Relaxed surfaces of CaAl2Se4 (Cccm)

Miller indices refer to the conventional cell with roughly a = 6.2 Å, b = 10.7 Å, c = 10.7 Å. A slab's termination, or an adsorbate's site, needn't be the most stable one. Unless it was free, the lattice is the bulk crystal's, which may come from another functional.

A (011) slab (12 Al, 6 Ca and 24 Se atoms), relaxed in r2SCAN+rVV10:
42
Lattice="6.209 0 0 0 14.99 0 0 0 25.0992" pbc="T T F"
Se 4.947 0.447 7.436
Se 1.9 3.234 7.43
Se 4.366 7.942 7.436
Se 1.204 10.729 7.43
Al 0.231 1.95 8.572
Al 2.873 9.445 8.572
Al 3.34 1.748 8.66
Al 5.973 9.243 8.66
Ca 3.102 5.601 9.022
Ca 0.002 13.096 9.022
Se 1.666 0.555 9.939
Se 4.836 3.162 9.924
Se 1.439 8.05 9.939
Se 4.477 10.657 9.924
Se 1.608 4.285 11.308
Se 4.489 6.954 11.322
Se 1.496 11.78 11.308
Se 4.824 14.449 11.322
Al 0.007 5.709 12.395
Al 3.098 13.204 12.395
Ca 0.117 1.876 12.55
Ca 2.987 9.371 12.55
Al 3.098 5.538 12.705
Al 0.007 13.033 12.705
Se 4.824 4.293 13.778
Se 1.496 6.961 13.791
Se 4.489 11.788 13.778
Se 1.608 14.456 13.791
Se 4.836 0.589 15.175
Se 1.666 3.197 15.16
Se 4.477 8.084 15.175
Se 1.439 10.692 15.16
Ca 0.002 5.645 16.077
Ca 3.102 13.14 16.077
Al 3.34 2.003 16.439
Al 5.973 9.498 16.439
Al 0.231 1.801 16.527
Al 2.873 9.296 16.527
Se 1.9 0.517 17.67
Se 4.947 3.304 17.664
Se 1.204 8.012 17.67
Se 4.366 10.799 17.664
